Relaxed crystal structures

NaAlTi2O6 (R-3), relaxed in r2SCAN:
{"group": "R-3", "cell": {"a": 5.031, "c": 29.023}, "sites": [["Na", "6c", 0, 0, 0.1783], ["Al", "6c", 0, 0, 0.3249], ["Ti", "6c", 0, 0, 0.0729], ["Ti", "6c", 0, 0, 0.4203], ["O", "18f", 0.6364, 0.6589, 0.0362], ["O", "18f", 0.6849, 0.9649, 0.1128]]}

NaAlTi2O6 (P-3), relaxed in r2SCAN:
{"group": "P-3", "cell": {"a": 5.034, "c": 9.867}, "sites": [["Na", "2d", "2/3", "1/3", 0.4524], ["Al", "2d", "2/3", "1/3", 0.0286], ["Ti", "2c", 0, 0, 0.2282], ["Ti", "2d", "1/3", "2/3", 0.2459], ["O", "6g", 0.637, 0.658, 0.1075], ["O", "6g", 0.6753, 0.9561, 0.3353]]}

KAl3Ti2O9 (P-3), relaxed in r2SCAN:
{"group": "P-3", "cell": {"a": 4.948, "c": 14.893}, "sites": [["K", "2d", "2/3", "1/3", 0.4776], ["Al", "2d", "1/3", "2/3", 0.0186], ["Al", "2c", 0, 0, 0.1255], ["Al", "2d", "2/3", "1/3", 0.1591], ["Ti", "2c", 0, 0, 0.3114], ["Ti", "2d", "1/3", "2/3", 0.2883], ["O", "6g", 0.3617, 0.3322, 0.0712], ["O", "6g", 0.3105, 0.005, 0.2137], ["O", "6g", 0.0516, 0.7027, 0.3656]]}

Li2TiTeO6 (P-31c), relaxed in r2SCAN:
{"group": "P-31c", "cell": {"a": 5.114, "c": 9.712}, "sites": [["Li", "4f", "2/3", "1/3", 0.4369], ["Ti", "2c", "1/3", "2/3", 0.25], ["Te", "2a", 0, 0, 0.25], ["O", "12i", 0.6703, 0.7031, 0.3603]]}

Li2TiTeO6 (R-3), relaxed in r2SCAN:
{"group": "R-3", "cell": {"a": 5.109, "c": 28.433}, "sites": [["Li", "6c", 0, 0, 0.1804], ["Li", "6c", 0, 0, 0.3163], ["Ti", "6c", 0, 0, 0.076], ["Te", "6c", 0, 0, 0.4218], ["O", "18f", 0.6466, 0.6925, 0.0456], ["O", "18f", 0.6763, 0.968, 0.1214]]}

LiAl3Ti2O9 (P-3), relaxed in PBEsol:
{"group": "P-3", "cell": {"a": 4.894, "c": 13.472}, "sites": [["Li", "2d", "2/3", "1/3", 0.4748], ["Al", "2d", "1/3", "2/3", 0.0202], ["Al", "2c", 0, 0, 0.1409], ["Al", "2d", "2/3", "1/3", 0.1766], ["Ti", "2c", 0, 0, 0.3494], ["Ti", "2d", "1/3", "2/3", 0.3169], ["O", "6g", 0.3616, 0.3322, 0.0794], ["O", "6g", 0.3082, 0.0022, 0.2375], ["O", "6g", 0.032, 0.6784, 0.403]]}

LiAl3Ti2O9 (P-3), relaxed in r2SCAN:
{"group": "P-3", "cell": {"a": 4.891, "c": 13.481}, "sites": [["Li", "2d", "2/3", "1/3", 0.4752], ["Al", "2d", "1/3", "2/3", 0.02], ["Al", "2c", 0, 0, 0.1407], ["Al", "2d", "2/3", "1/3", 0.1761], ["Ti", "2c", 0, 0, 0.3496], ["Ti", "2d", "1/3", "2/3", 0.3164], ["O", "6g", 0.3612, 0.3324, 0.0792], ["O", "6g", 0.3092, 0.0039, 0.237], ["O", "6g", 0.0319, 0.6781, 0.403]]}

NaAl3Ti2O9 (R-3), relaxed in r2SCAN:
{"group": "R-3", "cell": {"a": 4.924, "c": 42.757}, "sites": [["Na", "6c", 0, 0, 0.176], ["Al", "6c", 0, 0, 0.3398], ["Al", "6c", 0, 0, 0.0435], ["Al", "6c", 0, 0, 0.2777], ["Ti", "6c", 0, 0, 0.1071], ["Ti", "6c", 0, 0, 0.4361], ["O", "18f", 0.3614, 0.332, 0.0248], ["O", "18f", 0.3112, 0.004, 0.0747], ["O", "18f", 0.043, 0.7009, 0.1279]]}

LiAl3Ti2O9 (C2/m), relaxed in r2SCAN:
{"group": "C2/m", "cell": {"a": 12.307, "b": 8.986, "c": 5.736, "beta": 102.83}, "sites": [["Al", "4i", 0.0887, 0, 0.782], ["Al", "8j", 0.0858, 0.3336, 0.7908], ["Li", "4i", 0.3514, 0, 0.6936], ["Ti", "8j", 0.3397, 0.3273, 0.6867], ["O", "4i", 0.1586, 0, 0.094], ["O", "8j", 0.156, 0.3156, 0.0921], ["O", "4i", 0.4837, 0, 0.2506], ["O", "8j", 0.4936, 0.3348, 0.2565], ["O", "4i", 0.8357, 0, 0.4459], ["O", "8j", 0.8256, 0.3178, 0.4174]]}

LiAl3Ti2O9 (P3), relaxed in r2SCAN:
{"group": "P3", "cell": {"a": 4.869, "c": 13.405}, "sites": [["Al", "1c", "2/3", "1/3", 0.978], ["Ti", "1b", "1/3", "2/3", 0.0256], ["Li", "1a", 0, 0, 0.1394], ["Ti", "1c", "2/3", "1/3", 0.1915], ["Al", "1b", "1/3", "2/3", 0.3239], ["Ti", "1a", 0, 0, 0.3585], ["Li", "1c", "2/3", "1/3", 0.4783], ["Ti", "1b", "1/3", "2/3", 0.5335], ["Al", "1a", 0, 0, 0.6601], ["Al", "1c", "2/3", "1/3", 0.688], ["Al", "1b", "1/3", "2/3", 0.8165], ["Al", "1a", 0, 0, 0.854], ["O", "3d", 0.3793, 0.3471, 0.0789], ["O", "3d", 0.3258, -0.0037, 0.2561], ["O", "3d", 0.0503, 0.6913, 0.42], ["O", "3d", 0.984, 0.3326, 0.597], ["O", "3d", 0.6947, 0.0024, 0.755], ["O", "3d", 0.6432, 0.6656, 0.9142]]}
